Relaxed structures from a DFT study of Ga on Si's site at the Si core of the basal 90° Shockley partial in SiC (P63mc)

They can include metastable forms and reference structures, such as a clean host or a free molecule. Learned potentials proposed many of the starting structures, and made any amorphous part.

The defect in the dipole's cell (C448GaSi447, charge +2, net moment 1 μB), relaxed in r2SCAN:
896
Lattice="19.5527 -20.1928 -1.5565 17.7566 20.1928 1.5522 0 0 12.3107" pbc="T T T"
Si 8.973 -2.384 -0.184
C 8.888 -5.5 -0.063
C 17.571 -17.964 -0.018
Si 19.368 -17.341 -0.012
C 19.452 -15.449 -0.012
Si 15.943 -14.788 -0.014
Si 21.243 -14.826 -0.012
C 15.971 -12.9 -0.013
C 21.282 -12.923 -0.013
Si 14.211 -12.262 -0.014
Si 19.513 -12.288 -0.012
Si 24.852 -12.317 -0.019
C 14.206 -10.393 -0.013
C 19.52 -10.396 -0.011
C 24.864 -10.404 -0.013
Si 12.431 -9.781 -0.015
Si 17.743 -9.764 -0.011
Si 23.083 -9.764 -0.011
Si 28.433 -9.77 -0.016
C 12.412 -7.91 -0.019
C 17.721 -7.871 -0.009
C 23.074 -7.851 -0.006
C 28.44 -7.838 -0.009
Si 8.882 -7.347 -0.036
Si 14.171 -7.277 -0.011
Si 19.489 -7.244 -0.006
Si 24.856 -7.214 -0.006
Si 30.231 -7.213 -0.017
C 14.131 -5.401 -0.007
C 19.438 -5.351 -0.002
C 24.829 -5.297 0.001
C 30.251 -5.289 -0.022
Si 10.643 -4.883 -0.018
Si 5.406 -4.81 -0.022
Si 15.874 -4.746 -0.003
Si 21.201 -4.715 -0.002
Si 32.072 -4.691 -0.014
Si 26.619 -4.644 0.023
C 10.653 -3.053 -0.007
C 5.486 -2.925 -0.019
C 15.777 -2.855 0.007
C 21.093 -2.815 0
C 32.141 -2.777 -0.02
Si 13.989 -2.252 0.007
Si 3.786 -2.237 0.01
Si 19.268 -2.203 0.004
Si 24.687 -2.159 0.027
Si 30.351 -2.116 -0.033
C 13.79 -0.365 0.032
C 19.07 -0.315 0.009
C 24.393 -0.258 0.011
C 35.993 -0.302 -0.01
C 26.571 -2.706 0.073
C 4.049 -0.346 0.07
Si 5.93 0.243 0.122
Si 11.993 0.23 0.074
Ga 27.458 0.545 0.107
Si 9.406 0.205 1.203
C 8.07 -3.025 1.363
C 8.97 2.095 1.414
C 20.226 -17.98 1.53
C 22.117 -15.468 1.528
C 16.804 -15.43 1.524
Si 23.919 -14.855 1.522
Si 18.585 -14.807 1.525
C 13.327 -12.874 1.524
C 18.622 -12.912 1.526
C 23.952 -12.943 1.522
Si 16.859 -12.277 1.525
Si 22.178 -12.3 1.525
C 11.55 -10.403 1.524
C 16.86 -10.395 1.527
C 22.19 -10.398 1.528
C 27.539 -10.414 1.523
Si 9.774 -9.799 1.521
Si 15.086 -9.769 1.526
Si 20.408 -9.765 1.529
Si 25.759 -9.766 1.526
C 9.764 -7.937 1.51
C 15.064 -7.888 1.526
C 20.39 -7.864 1.532
C 25.76 -7.84 1.532
Si 11.529 -7.318 1.526
Si 16.824 -7.254 1.531
Si 22.165 -7.235 1.533
Si 27.546 -7.203 1.534
C 6.254 -5.454 1.515
C 11.509 -5.459 1.53
C 16.774 -5.369 1.535
C 22.119 -5.335 1.537
C 27.55 -5.277 1.546
Si 8.027 -4.873 1.457
Si 13.241 -4.783 1.532
Si 18.527 -4.728 1.537
Si 23.891 -4.696 1.538
Si 29.373 -4.661 1.53
C 2.882 -2.87 1.54
C 13.169 -2.893 1.545
C 18.418 -2.833 1.543
C 23.785 -2.79 1.543
C 29.424 -2.75 1.529
Si 6.37 -2.357 1.526
Si 11.395 -2.308 1.528
Si 16.612 -2.217 1.548
Si 21.945 -2.19 1.543
Si 33.102 -2.174 1.522
C 1.335 -0.317 1.548
C 21.72 -0.297 1.543
C 33.334 -0.278 1.496
Si 19.9 0.329 1.547
Si 35.151 0.34 1.521
Si 29.885 0.433 1.521
C 3.349 2.193 1.55
C 19.74 2.22 1.548
C 30.07 2.31 1.546
Si 5.181 2.794 1.544
Si 10.755 2.757 1.517
Si 21.475 2.874 1.548
Si 31.859 2.908 1.536
C 5.247 4.695 1.535
C 10.69 4.659 1.532
C 16.073 4.712 1.546
C 21.406 4.749 1.548
C 31.92 4.789 1.537
Si 7.056 5.303 1.509
Si 12.471 5.314 1.541
Si 17.84 5.357 1.546
Si 23.152 5.406 1.549
Si 28.434 5.475 1.541
C 7.077 7.226 1.527
C 12.445 7.225 1.542
C 17.801 7.251 1.545
C 23.124 7.28 1.545
C 28.427 7.332 1.539
Si 10.655 7.849 1.538
Si 16.013 7.871 1.544
Si 21.344 7.89 1.544
Si 26.654 7.928 1.544
C 10.658 9.769 1.542
C 16.007 9.765 1.544
C 21.33 9.765 1.542
C 26.644 9.783 1.536
Si 14.229 10.401 1.544
Si 19.558 10.398 1.543
Si 24.867 10.389 1.539
C 14.248 12.31 1.546
C 19.571 12.288 1.544
C 24.865 12.254 1.534
Si 16.038 12.93 1.545
Si 21.346 12.901 1.541
C 16.089 14.826 1.547
C 21.386 14.782 1.542
Si 17.887 15.45 1.548
Si 16.246 17.995 1.549
Si 27.617 -2.123 1.606
C 11.157 -0.419 1.595
C 16.403 -0.33 1.565
Si 3.148 0.302 1.566
Si 14.574 0.286 1.588
Si 24.935 0.528 1.553
C 14.389 2.178 1.554
C 24.965 2.335 1.56
Si 16.158 2.823 1.55
Si 26.713 2.995 1.585
C 26.669 4.845 1.566
C 17.994 17.348 1.553
C 6.743 -0.522 1.758
C 27.974 -0.263 1.786
C 8.275 -0.525 2.471
Si 8.806 -2.355 2.906
Si 8.882 -7.334 3.044
C 8.877 -5.476 3.02
C 30.76 -0.243 2.999
Si 32.538 0.371 3.04
Si 7.942 2.717 2.972
C 7.955 4.64 3.026
C 17.567 -17.963 3.06
Si 19.365 -17.34 3.066
C 19.45 -15.448 3.065
Si 15.953 -14.775 3.063
Si 21.241 -14.824 3.065
C 15.977 -12.893 3.065
C 21.281 -12.923 3.064
Si 14.212 -12.267 3.065
Si 19.512 -12.288 3.066
Si 24.854 -12.319 3.058
C 14.208 -10.398 3.065
C 19.519 -10.396 3.067
C 24.865 -10.405 3.065
Si 12.434 -9.786 3.062
Si 17.742 -9.765 3.067
Si 23.083 -9.765 3.067
Si 28.433 -9.77 3.064
C 12.418 -7.92 3.059
C 17.72 -7.872 3.069
C 23.073 -7.852 3.071
C 28.44 -7.838 3.073
Si 14.173 -7.278 3.064
Si 19.488 -7.245 3.071
Si 24.854 -7.217 3.072
Si 30.232 -7.213 3.073
C 14.134 -5.402 3.066
C 19.436 -5.353 3.076
C 24.825 -5.302 3.076
C 30.254 -5.288 3.08
Si 5.406 -4.816 3.064
Si 10.617 -4.827 3.05
Si 15.874 -4.744 3.074
Si 21.199 -4.717 3.077
Si 32.08 -4.698 3.071
Si 26.613 -4.649 3.078
C 5.492 -2.939 3.072
C 10.574 -2.933 3.058
C 15.774 -2.851 3.083
C 21.088 -2.817 3.082
C 32.161 -2.796 3.073
C 26.552 -2.715 3.083
Si 3.781 -2.247 3.079
Si 13.98 -2.245 3.089
Si 19.266 -2.203 3.083
Si 24.675 -2.168 3.068
Si 30.388 -2.12 3.062
C 13.705 -0.364 3.144
C 3.967 -0.35 3.109
C 19.066 -0.316 3.084
C 24.383 -0.272 3.069
C 35.987 -0.301 3.069
Si 5.763 0.24 3.146
Si 0.498 0.322 3.09
Si 17.253 0.313 3.093
Si 22.516 0.364 3.083
C 6.067 2.13 3.067
C 11.667 2.121 3.088
C 17.081 2.204 3.087
C 22.371 2.246 3.089
C 32.699 2.26 3.068
C 27.539 2.388 3.146
Si 2.486 2.829 3.091
Si 13.456 2.783 3.093
Si 18.83 2.846 3.085
Si 24.086 2.932 3.119
Si 34.484 2.875 3.071
Si 29.286 3.02 3.09
C 13.381 4.681 3.083
C 18.748 4.73 3.084
C 24.043 4.791 3.094
C 29.303 4.863 3.077
Si 9.76 5.276 3.066
Si 15.159 5.336 3.085
Si 20.503 5.378 3.085
Si 25.791 5.456 3.098
Si 31.076 5.45 3.077
C 9.759 7.205 3.076
C 15.124 7.239 3.083
C 20.467 7.262 3.083
C 25.773 7.315 3.085
Si 7.978 7.856 3.07
Si 13.334 7.859 3.083
Si 18.684 7.88 3.083
Si 23.997 7.91 3.083
Si 29.314 7.931 3.078
C 13.332 9.767 3.083
C 18.673 9.766 3.082
C 23.984 9.772 3.078
Si 11.553 10.414 3.081
Si 16.898 10.4 3.082
Si 22.211 10.394 3.08
C 11.566 12.342 3.084
C 16.917 12.299 3.083
C 22.216 12.272 3.08
Si 13.364 12.95 3.083
Si 18.698 12.919 3.083
Si 23.989 12.873 3.073
C 18.749 14.809 3.085
C 13.403 14.855 3.083
Si 20.535 15.429 3.084
Si 15.216 15.468 3.085
C 15.312 17.369 3.085
Si 18.905 17.979 3.093
Si 11.822 0.221 3.19
Si 27.846 0.581 3.461
Si 8.338 0.214 4.294
C 8.056 -3.004 4.497
Si 29.961 0.55 4.483
C 8.797 2.081 4.503
C 20.224 -17.979 4.604
Si 22.035 -17.361 4.609
C 22.117 -15.466 4.602
C 16.803 -15.432 4.602
Si 23.919 -14.853 4.596
Si 18.585 -14.808 4.605
C 13.324 -12.882 4.603
C 18.622 -12.912 4.605
C 23.952 -12.942 4.597
Si 16.859 -12.277 4.605
Si 22.178 -12.3 4.602
C 11.551 -10.403 4.601
C 16.86 -10.394 4.606
C 22.189 -10.398 4.606
C 27.538 -10.416 4.599
Si 9.774 -9.799 4.596
Si 15.086 -9.768 4.604
Si 20.408 -9.765 4.607
Si 25.76 -9.765 4.604
C 9.766 -7.939 4.582
C 15.062 -7.886 4.605
C 20.391 -7.862 4.61
C 25.759 -7.839 4.61
Si 11.528 -7.316 4.589
Si 16.824 -7.254 4.608
Si 22.167 -7.234 4.611
Si 27.543 -7.197 4.613
C 6.255 -5.46 4.597
C 11.507 -5.453 4.583
C 16.773 -5.369 4.613
C 22.123 -5.331 4.616
C 27.531 -5.258 4.624
Si 8.019 -4.864 4.556
Si 13.248 -4.794 4.606
Si 18.525 -4.728 4.616
Si 23.898 -4.691 4.618
Si 29.333 -4.619 4.607
C 2.884 -2.864 4.62
C 13.184 -2.914 4.617
C 18.416 -2.833 4.621
C 23.807 -2.78 4.621
C 29.322 -2.633 4.601
Si 11.415 -2.361 4.628
Si 6.374 -2.298 4.609
Si 16.612 -2.217 4.623
Si 21.949 -2.19 4.621
Si 33.116 -2.176 4.602
C 1.35 -0.317 4.638
C 16.415 -0.33 4.63
C 21.709 -0.301 4.615
C 33.336 -0.28 4.592
Si 14.599 0.288 4.645
Si 19.89 0.33 4.623
Si 35.149 0.34 4.608
Si 25.112 0.393 4.632
C 3.364 2.187 4.633
C 14.405 2.181 4.627
C 19.732 2.219 4.625
C 24.969 2.283 4.64
C 30.142 2.396 4.614
Si 10.685 2.683 4.601
Si 5.201 2.78 4.627
Si 16.165 2.826 4.626
Si 21.466 2.872 4.627
Si 31.897 2.947 4.611
C 10.657 4.618 4.612
C 5.255 4.685 4.615
C 16.077 4.714 4.623
C 21.401 4.75 4.624
C 26.666 4.844 4.642
C 31.94 4.814 4.614
Si 7.064 5.29 4.588
Si 12.454 5.294 4.618
Si 17.842 5.358 4.623
Si 23.145 5.417 4.626
Si 28.431 5.465 4.624
C 7.08 7.218 4.604
C 12.438 7.214 4.619
C 17.803 7.252 4.622
C 23.12 7.287 4.621
C 28.428 7.325 4.619
Si 10.653 7.85 4.615
Si 16.015 7.871 4.621
Si 21.341 7.893 4.622
Si 26.654 7.926 4.622
C 10.658 9.77 4.618
C 16.007 9.766 4.621
C 21.329 9.767 4.62
C 26.644 9.78 4.613
Si 14.229 10.404 4.62
Si 19.556 10.398 4.621
Si 24.868 10.391 4.616
C 14.248 12.313 4.621
C 19.57 12.287 4.621
C 24.866 12.258 4.611
Si 16.038 12.931 4.622
Si 21.345 12.9 4.619
C 16.089 14.827 4.623
C 21.385 14.78 4.621
Si 17.887 15.452 4.624
C 17.994 17.351 4.63
Si 16.244 17.995 4.626
Si 27.379 -2.091 4.663
C 6.591 -0.402 4.688
Si 3.175 0.297 4.665
Si 26.673 2.997 4.659
C 11.028 -0.532 4.839
C 26.867 -0.245 4.785
C 9.484 -0.553 5.514
Si 8.973 -2.384 5.971
C 17.574 -17.964 6.137
Si 19.37 -17.341 6.143
C 19.453 -15.449 6.143
Si 15.943 -14.788 6.14
Si 21.244 -14.826 6.143
C 15.97 -12.9 6.142
C 21.282 -12.923 6.142
Si 14.209 -12.265 6.141
Si 19.513 -12.288 6.143
Si 24.852 -12.317 6.136
C 14.205 -10.395 6.141
C 19.52 -10.396 6.145
C 24.864 -10.404 6.142
Si 12.431 -9.781 6.139
Si 17.743 -9.764 6.144
Si 23.083 -9.764 6.145
Si 28.433 -9.772 6.139
C 12.412 -7.91 6.136
C 17.72 -7.871 6.147
C 23.074 -7.851 6.149
C 28.441 -7.841 6.145
Si 8.882 -7.347 6.119
Si 14.171 -7.277 6.144
Si 19.488 -7.244 6.149
Si 30.232 -7.215 6.137
C 8.888 -5.5 6.092
C 14.131 -5.401 6.149
C 30.255 -5.291 6.132
Si 10.643 -4.883 6.137
Si 5.406 -4.81 6.134
Si 32.077 -4.694 6.141
C 10.653 -3.053 6.149
C 5.486 -2.924 6.136
C 32.151 -2.784 6.134
Si 30.369 -2.116 6.12
C 24.278 -0.269 6.144
C 35.994 -0.303 6.144
C 30.636 -0.218 6.07
Si 32.499 0.377 6.117
C 11.694 2.122 6.144
C 32.696 2.26 6.148
Si 7.953 2.721 6.091
C 7.958 4.643 6.126
Si 9.76 5.279 6.146
Si 7.978 7.856 6.147
Si 24.855 -7.215 6.15
C 19.436 -5.352 6.153
C 24.827 -5.299 6.158
Si 15.875 -4.746 6.153
Si 21.198 -4.716 6.155
Si 26.616 -4.645 6.182
C 15.778 -2.854 6.162
C 21.087 -2.816 6.158
C 26.56 -2.703 6.235
Si 13.99 -2.252 6.163
Si 3.785 -2.237 6.165
Si 19.264 -2.202 6.16
Si 24.655 -2.149 6.183
C 13.792 -0.364 6.188
C 4.049 -0.346 6.225
C 19.062 -0.314 6.167
Si 11.993 0.23 6.23
Si 0.492 0.323 6.164
Si 17.242 0.312 6.175
Si 22.496 0.361 6.163
C 6.098 2.139 6.184
C 17.076 2.204 6.168
C 22.358 2.247 6.164
C 27.519 2.363 6.206
Si 13.469 2.795 6.157
Si 18.828 2.844 6.167
Si 24.071 2.941 6.156
Si 34.484 2.873 6.153
Si 29.282 2.97 6.163
C 13.386 4.688 6.158
C 18.747 4.729 6.163
C 24.037 4.801 6.161
C 29.295 4.831 6.161
Si 15.162 5.339 6.16
Si 20.502 5.377 6.164
Si 31.07 5.438 6.154
Si 25.786 5.457 6.173
C 9.76 7.207 6.153
C 15.127 7.24 6.16
C 20.467 7.262 6.161
C 25.772 7.316 6.162
Si 13.335 7.858 6.157
Si 18.684 7.88 6.161
Si 23.995 7.91 6.161
Si 29.314 7.933 6.156
C 13.334 9.765 6.158
C 18.673 9.766 6.16
C 23.983 9.772 6.155
Si 11.555 10.41 6.158
Si 16.898 10.4 6.16
Si 22.21 10.394 6.158
C 11.572 12.331 6.161
C 16.916 12.299 6.161
C 22.216 12.271 6.157
Si 13.367 12.946 6.162
Si 18.698 12.92 6.161
Si 23.989 12.87 6.152
C 13.41 14.85 6.163
C 18.749 14.81 6.162
Si 20.536 15.431 6.162
Si 15.22 15.466 6.163
C 15.321 17.367 6.165
Si 18.907 17.98 6.172
Si 5.93 0.243 6.278
Si 27.23 0.56 6.442
Si 9.406 0.205 7.358
C 8.07 -3.025 7.518
Si 8.027 -4.873 7.612
Si 29.932 0.416 7.649
Si 25.033 0.538 7.625
C 8.97 2.095 7.569
C 20.226 -17.98 7.686
C 22.117 -15.468 7.684
C 16.805 -15.43 7.678
Si 23.919 -14.855 7.677
Si 18.586 -14.806 7.68
C 13.327 -12.874 7.68
C 18.623 -12.911 7.681
C 23.952 -12.943 7.677
Si 16.859 -12.276 7.68
Si 22.178 -12.3 7.681
C 11.55 -10.401 7.678
C 16.86 -10.394 7.682
C 22.189 -10.398 7.683
C 27.539 -10.415 7.678
Si 9.773 -9.798 7.676
Si 15.086 -9.769 7.681
Si 20.408 -9.765 7.684
Si 25.76 -9.766 7.681
C 9.764 -7.937 7.665
C 15.063 -7.888 7.681
C 20.39 -7.864 7.687
C 25.76 -7.841 7.687
Si 11.529 -7.318 7.681
Si 16.824 -7.254 7.686
Si 22.165 -7.235 7.689
Si 27.548 -7.207 7.688
C 6.254 -5.454 7.67
C 11.509 -5.459 7.685
C 16.774 -5.368 7.691
C 22.117 -5.336 7.693
C 27.555 -5.285 7.696
Si 13.241 -4.783 7.687
Si 18.526 -4.728 7.694
Si 23.889 -4.694 7.695
Si 29.379 -4.668 7.684
C 2.882 -2.87 7.696
C 13.169 -2.893 7.7
C 18.418 -2.832 7.701
C 23.777 -2.792 7.702
C 29.441 -2.759 7.681
Si 6.37 -2.357 7.681
Si 11.396 -2.308 7.684
Si 16.612 -2.216 7.705
Si 21.939 -2.186 7.7
Si 33.109 -2.176 7.677
Si 27.644 -2.127 7.739
C 1.334 -0.317 7.704
C 16.404 -0.33 7.724
C 21.701 -0.297 7.703
C 33.343 -0.28 7.653
Si 3.147 0.302 7.721
Si 14.575 0.286 7.745
Si 19.895 0.329 7.707
Si 35.155 0.339 7.677
C 3.349 2.193 7.705
C 14.389 2.179 7.71
C 19.735 2.22 7.705
C 30.083 2.298 7.699
C 24.932 2.374 7.71
Si 5.181 2.794 7.699
Si 10.755 2.756 7.672
Si 16.158 2.823 7.707
Si 21.47 2.873 7.705
Si 31.866 2.906 7.689
Si 26.677 3.009 7.745
C 5.247 4.695 7.691
C 10.69 4.659 7.688
C 16.074 4.712 7.702
C 21.402 4.75 7.703
C 31.921 4.787 7.692
C 26.669 4.853 7.716
Si 7.056 5.303 7.664
Si 12.471 5.314 7.697
Si 17.841 5.357 7.702
Si 23.147 5.411 7.706
Si 28.431 5.474 7.695
C 7.077 7.225 7.682
C 12.446 7.225 7.697
C 17.802 7.25 7.7
C 23.122 7.284 7.7
C 28.427 7.332 7.693
Si 10.655 7.849 7.694
Si 16.014 7.87 7.7
Si 21.342 7.892 7.7
Si 26.653 7.93 7.697
C 10.659 9.768 7.697
C 16.007 9.765 7.699
C 21.329 9.766 7.698
C 26.645 9.785 7.69
Si 14.229 10.401 7.699
Si 19.557 10.398 7.699
Si 24.867 10.39 7.694
C 14.249 12.31 7.7
C 19.57 12.288 7.699
C 24.865 12.254 7.689
Si 16.038 12.93 7.7
Si 21.345 12.902 7.697
C 16.09 14.825 7.702
C 21.386 14.782 7.697
Si 17.888 15.45 7.703
C 17.995 17.348 7.708
Si 16.247 17.994 7.703
C 11.158 -0.419 7.75
C 28.118 -0.246 7.823
C 6.743 -0.522 7.913
C 8.275 -0.525 8.627
Si 8.806 -2.355 9.061
Si 7.942 2.717 9.127
C 17.566 -17.963 9.217
Si 19.364 -17.34 9.222
C 19.449 -15.448 9.22
Si 15.955 -14.774 9.217
Si 21.241 -14.824 9.22
C 15.978 -12.892 9.22
C 21.281 -12.922 9.22
Si 14.214 -12.264 9.219
Si 19.512 -12.288 9.221
Si 24.854 -12.319 9.214
C 14.208 -10.396 9.22
C 19.519 -10.396 9.223
C 24.866 -10.406 9.22
Si 12.434 -9.785 9.218
Si 17.742 -9.765 9.222
Si 23.083 -9.765 9.223
Si 28.433 -9.771 9.219
C 12.418 -7.92 9.214
C 17.72 -7.872 9.225
C 23.074 -7.852 9.226
C 28.441 -7.84 9.228
Si 8.882 -7.334 9.2
Si 14.173 -7.278 9.219
Si 19.488 -7.244 9.227
Si 24.855 -7.216 9.227
Si 30.233 -7.215 9.229
C 8.877 -5.476 9.175
C 14.134 -5.402 9.222
C 19.437 -5.352 9.232
C 24.827 -5.302 9.229
C 30.257 -5.293 9.235
Si 5.407 -4.816 9.22
Si 10.617 -4.827 9.205
Si 15.874 -4.744 9.23
Si 21.199 -4.715 9.234
Si 26.617 -4.653 9.22
Si 32.082 -4.701 9.226
C 5.492 -2.939 9.228
C 10.574 -2.933 9.213
C 15.773 -2.851 9.24
C 21.09 -2.816 9.242
C 32.167 -2.799 9.228
C 26.565 -2.727 9.208
Si 3.78 -2.247 9.235
Si 13.98 -2.246 9.245
Si 19.268 -2.203 9.242
Si 24.685 -2.145 9.208
Si 30.398 -2.125 9.218
C 19.071 -0.315 9.248
C 35.986 -0.301 9.228
C 24.394 -0.25 9.18
C 30.778 -0.248 9.156
Si 0.497 0.322 9.247
Si 22.548 0.364 9.219
Si 32.55 0.371 9.198
C 6.067 2.13 9.222
C 11.667 2.12 9.244
C 17.081 2.204 9.245
C 22.367 2.247 9.243
C 32.705 2.26 9.223
Si 2.486 2.829 9.247
Si 13.456 2.783 9.249
Si 18.831 2.845 9.243
Si 34.487 2.876 9.226
Si 29.287 3.017 9.234
C 7.955 4.639 9.182
C 13.381 4.681 9.238
C 18.749 4.73 9.241
C 29.303 4.862 9.228
Si 9.76 5.276 9.221
Si 15.159 5.336 9.241
Si 20.504 5.378 9.242
Si 31.077 5.45 9.231
Si 25.785 5.466 9.249
C 9.759 7.205 9.231
C 15.125 7.238 9.239
C 20.468 7.262 9.24
C 25.771 7.323 9.237
Si 7.978 7.856 9.225
Si 13.334 7.859 9.238
Si 18.684 7.88 9.239
Si 23.995 7.912 9.238
Si 29.314 7.934 9.232
C 13.333 9.766 9.238
C 18.673 9.766 9.238
C 23.983 9.774 9.234
Si 11.553 10.413 9.236
Si 16.898 10.4 9.238
Si 22.21 10.395 9.236
C 11.567 12.34 9.239
C 16.916 12.299 9.239
C 22.215 12.273 9.235
Si 13.365 12.948 9.238
Si 18.698 12.919 9.239
Si 23.989 12.873 9.228
C 18.749 14.809 9.241
C 13.405 14.852 9.238
Si 20.535 15.429 9.239
Si 15.218 15.466 9.24
C 15.317 17.367 9.241
Si 18.904 17.979 9.248
C 13.705 -0.364 9.3
C 3.967 -0.35 9.264
Si 5.763 0.24 9.301
Si 11.822 0.221 9.346
Si 17.256 0.313 9.253
C 27.535 2.384 9.279
Si 24.079 2.938 9.263
C 24.039 4.801 9.252
Si 27.863 0.572 9.525
Si 8.338 0.214 10.449
Si 29.966 0.561 10.621
C 9.765 -7.939 10.738
Si 11.528 -7.316 10.744
C 11.507 -5.453 10.738
Si 8.019 -4.864 10.711
C 8.056 -3.004 10.652
C 29.324 -2.64 10.749
Si 25.153 0.397 10.739
C 8.797 2.081 10.659
Si 7.064 5.29 10.744
C 20.224 -17.979 10.76
Si 22.035 -17.361 10.764
C 22.116 -15.466 10.758
C 16.802 -15.431 10.758
Si 23.919 -14.853 10.752
Si 18.585 -14.808 10.76
C 13.329 -12.873 10.759
C 18.622 -12.912 10.76
C 23.952 -12.942 10.753
Si 16.859 -12.276 10.76
Si 22.178 -12.3 10.758
C 11.551 -10.402 10.757
C 16.86 -10.394 10.762
C 22.19 -10.398 10.761
C 27.538 -10.416 10.755
Si 9.774 -9.799 10.752
Si 15.086 -9.767 10.759
Si 20.409 -9.764 10.762
Si 25.76 -9.765 10.759
C 15.063 -7.886 10.76
C 20.393 -7.861 10.765
C 25.759 -7.839 10.765
Si 16.824 -7.254 10.764
Si 22.169 -7.231 10.766
Si 27.543 -7.196 10.766
C 6.255 -5.46 10.752
C 16.773 -5.369 10.768
C 22.127 -5.328 10.77
C 27.531 -5.259 10.774
Si 13.247 -4.794 10.761
Si 18.526 -4.728 10.771
Si 23.905 -4.684 10.77
Si 29.335 -4.622 10.759
C 2.884 -2.864 10.776
C 13.183 -2.915 10.772
C 18.416 -2.834 10.777
C 23.824 -2.768 10.774
Si 11.415 -2.362 10.784
Si 6.374 -2.298 10.764
Si 16.613 -2.217 10.779
Si 21.964 -2.188 10.775
Si 33.113 -2.175 10.761
Si 27.381 -2.109 10.787
C 6.591 -0.402 10.843
C 1.35 -0.317 10.794
C 16.415 -0.331 10.787
C 21.749 -0.298 10.773
C 26.865 -0.302 10.769
C 33.329 -0.279 10.757
Si 3.175 0.297 10.821
Si 14.599 0.288 10.801
Si 19.909 0.331 10.781
Si 35.147 0.341 10.768
C 3.364 2.187 10.789
C 14.405 2.181 10.783
C 19.738 2.219 10.783
C 24.982 2.285 10.78
C 30.143 2.404 10.763
Si 10.685 2.683 10.756
Si 5.201 2.78 10.783
Si 16.166 2.826 10.782
Si 21.473 2.871 10.78
Si 26.683 3.015 10.801
Si 31.898 2.95 10.763
C 10.657 4.618 10.767
C 5.255 4.685 10.771
C 16.078 4.714 10.779
C 21.404 4.749 10.782
C 31.943 4.818 10.768
C 26.666 4.861 10.781
Si 12.454 5.294 10.774
Si 17.843 5.358 10.779
Si 23.148 5.417 10.784
Si 28.433 5.472 10.775
C 7.08 7.218 10.76
C 12.438 7.214 10.774
C 17.803 7.252 10.778
C 23.122 7.287 10.78
C 28.429 7.331 10.772
Si 10.653 7.85 10.771
Si 16.015 7.871 10.777
Si 21.342 7.893 10.778
Si 26.654 7.927 10.776
C 10.658 9.769 10.774
C 16.008 9.766 10.777
C 21.329 9.767 10.775
C 26.644 9.782 10.769
Si 14.229 10.403 10.776
Si 19.557 10.398 10.777
Si 24.868 10.392 10.771
C 14.248 12.313 10.777
C 19.569 12.287 10.777
C 24.866 12.259 10.766
Si 16.038 12.931 10.778
Si 21.344 12.901 10.775
C 16.089 14.827 10.779
C 21.385 14.78 10.776
Si 17.887 15.452 10.78
C 17.994 17.351 10.786
Si 16.244 17.995 10.783
C 11.027 -0.532 10.994
C 9.484 -0.553 11.669
C 30.588 -0.21 12.238
Si 7.953 2.721 12.246
Si 0.491 0.323 12.32
Si 17.246 0.312 12.329
Si 22.528 0.369 12.319
Si 32.482 0.382 12.279
C 6.098 2.139 12.339
C 11.694 2.122 12.3
C 17.079 2.204 12.324
C 22.376 2.248 12.321
C 32.689 2.263 12.304
C 27.538 2.462 12.337
Si 13.469 2.795 12.312
Si 18.831 2.844 12.322
Si 24.095 2.929 12.3
Si 34.48 2.873 12.309
Si 29.289 3.005 12.311
C 7.958 4.643 12.282
C 13.386 4.688 12.313
C 18.748 4.729 12.319
C 24.047 4.79 12.32
C 29.309 4.858 12.313
Si 9.76 5.279 12.301
Si 15.162 5.339 12.315
Si 20.503 5.377 12.319
Si 25.794 5.454 12.327
Si 31.077 5.45 12.308
C 9.76 7.208 12.308
C 15.126 7.24 12.315
C 20.467 7.261 12.317
C 25.774 7.315 12.318
Si 7.978 7.856 12.302
Si 13.335 7.858 12.312
Si 18.684 7.88 12.317
Si 23.998 7.91 12.317
Si 29.315 7.934 12.311
C 13.334 9.765 12.313
C 18.673 9.765 12.316
C 23.984 9.772 12.311
Si 11.555 10.41 12.314
Si 16.898 10.4 12.316
Si 22.211 10.394 12.313
C 11.571 12.331 12.318
C 16.916 12.299 12.317
C 22.216 12.271 12.312
Si 13.366 12.947 12.318
Si 18.698 12.92 12.316
Si 23.99 12.87 12.307
C 18.749 14.81 12.318
C 13.409 14.851 12.321
Si 20.536 15.431 12.318
Si 15.219 15.466 12.319
C 15.319 17.368 12.322
Si 18.907 17.98 12.328
